Relaxed crystal structures

Y5Ru4Te5 (P4/n), relaxed in r2SCAN+rVV10:
{"group": "P4/n", "origin": 1, "cell": {"a": 9.776, "c": 6.717}, "sites": [["Ru", "8g", 0.3072, 0.102, -0.0078], ["Y", "8g", 0.0995, 0.1962, 0.2924], ["Y", "2c", 0, 0.5, 0.705], ["Te", "8g", 0.0975, 0.1971, 0.7638], ["Te", "2c", 0, 0.5, 0.2493]]}

Y2RuTe2 (P-3m1), relaxed in r2SCAN+rVV10:
{"group": "P-3m1", "cell": {"a": 5.065, "c": 6.296}, "sites": [["Ru", "1a", 0, 0, 0], ["Y", "2d", "1/3", "2/3", 0.1963], ["Te", "2d", "2/3", "1/3", 0.2943]]}

Hf2RuTe2 (I4/mmm), relaxed in r2SCAN+rVV10:
{"group": "I4/mmm", "cell": {"a": 3.587, "c": 17.681}, "sites": [["Ru", "2a", 0, 0, 0], ["Hf", "4e", 0, 0, 0.4152], ["Te", "4e", 0, 0, 0.1655]]}

Ta2WTe (P4/nmm), relaxed in r2SCAN+rVV10:
{"group": "P4/nmm", "origin": 2, "cell": {"a": 3.36, "c": 14.144}, "sites": [["Ta", "2c", 0.25, 0.25, 0.0589], ["W", "2c", 0.25, 0.25, 0.8335], ["Ta", "2c", 0.25, 0.25, 0.2711], ["Te", "2c", 0.25, 0.25, 0.6149]]}

NiHf4Te3 (P4/nmm), relaxed in r2SCAN+rVV10:
{"group": "P4/nmm", "origin": 2, "cell": {"a": 3.669, "c": 27.655}, "sites": [["Ni", "2a", 0.75, 0.25, 0], ["Hf", "2c", 0.25, 0.25, 0.0668], ["Hf", "2c", 0.25, 0.25, 0.7278], ["Hf", "2c", 0.25, 0.25, 0.3349], ["Hf", "2c", 0.25, 0.25, 0.6031], ["Te", "2c", 0.25, 0.25, 0.882], ["Te", "2c", 0.25, 0.25, 0.2254], ["Te", "2c", 0.25, 0.25, 0.4445]]}

Nb3MoTe2 (P4mm), relaxed in r2SCAN+rVV10:
{"group": "P4mm", "cell": {"a": 3.427, "c": 10.837}, "sites": [["Te", "1a", 0, 0, 0.1484], ["Nb", "1b", 0.5, 0.5, 0.2895], ["Mo", "1a", 0, 0, 0.4267], ["Nb", "1b", 0.5, 0.5, 0.5666], ["Nb", "1a", 0, 0, 0.7106], ["Te", "1b", 0.5, 0.5, 0.8487]]}

Nb3MoTe2 (P4mm), relaxed in rev-vdW-DF2:
{"group": "P4mm", "cell": {"a": 3.399, "c": 10.987}, "sites": [["Te", "1a", 0, 0, 0.1455], ["Nb", "1b", 0.5, 0.5, 0.2929], ["Mo", "1a", 0, 0, 0.4277], ["Nb", "1b", 0.5, 0.5, 0.5667], ["Nb", "1a", 0, 0, 0.7078], ["Te", "1b", 0.5, 0.5, 0.8516]]}

Nb5MoTe4 (Cmmm), relaxed in r2SCAN+rVV10:
{"group": "Cmmm", "cell": {"a": 4.932, "b": 18.311, "c": 4.932}, "sites": [["Mo", "2a", 0, 0, 0], ["Nb", "2c", 0.5, 0, 0.5], ["Nb", "4i", 0, 0.4201, 0], ["Nb", "4j", 0, 0.0798, 0.5], ["Te", "4i", 0, 0.1613, 0], ["Te", "4j", 0, 0.338, 0.5]]}

Nb5WTe4 (Cmmm), relaxed in r2SCAN+rVV10:
{"group": "Cmmm", "cell": {"a": 4.923, "b": 18.369, "c": 4.922}, "sites": [["W", "2a", 0, 0, 0], ["Nb", "2c", 0.5, 0, 0.5], ["Nb", "4i", 0, 0.42, 0], ["Nb", "4j", 0, 0.0799, 0.5], ["Te", "4i", 0, 0.1619, 0], ["Te", "4j", 0, 0.3381, 0.5]]}

Ta5MoTe4 (Cmmm), relaxed in r2SCAN+rVV10:
{"group": "Cmmm", "cell": {"a": 4.904, "b": 18.382, "c": 4.905}, "sites": [["Mo", "2a", 0, 0, 0], ["Ta", "2c", 0.5, 0, 0.5], ["Ta", "4i", 0, 0.4214, 0], ["Ta", "4j", 0, 0.0786, 0.5], ["Te", "4i", 0, 0.1616, 0], ["Te", "4j", 0, 0.3376, 0.5]]}

CuMo3Te6 (P3m1), relaxed in r2SCAN+rVV10:
{"group": "P3m1", "cell": {"a": 3.582, "c": 21.793}, "sites": [["Te", "1a", 0, 0, 0], ["Mo", "1b", "1/3", "2/3", 0.0812], ["Te", "1a", 0, 0, 0.166], ["Cu", "1b", "1/3", "2/3", 0.2393], ["Te", "1b", "1/3", "2/3", 0.354], ["Mo", "1c", "2/3", "1/3", 0.4345], ["Te", "1b", "1/3", "2/3", 0.5163], ["Te", "1c", "2/3", "1/3", 0.6767], ["Mo", "1a", 0, 0, 0.7582], ["Te", "1c", "2/3", "1/3", 0.84]]}

CrTa5Te4 (Cmmm), relaxed in r2SCAN+rVV10:
{"group": "Cmmm", "cell": {"a": 4.877, "b": 18.259, "c": 4.879}, "sites": [["Cr", "2a", 0, 0, 0], ["Ta", "2c", 0.5, 0, 0.5], ["Ta", "4i", 0, 0.4223, 0], ["Ta", "4j", 0, 0.0777, 0.5], ["Te", "4i", 0, 0.1597, 0], ["Te", "4j", 0, 0.3373, 0.5]]}

Ta5MoTe4 (Cmmm), relaxed in LDA:
{"group": "Cmmm", "cell": {"a": 4.842, "b": 18.024, "c": 4.844}, "sites": [["Mo", "2a", 0, 0, 0], ["Ta", "2c", 0.5, 0, 0.5], ["Ta", "4i", 0, 0.4208, 0], ["Ta", "4j", 0, 0.0792, 0.5], ["Te", "4i", 0, 0.1632, 0], ["Te", "4j", 0, 0.3353, 0.5]]}
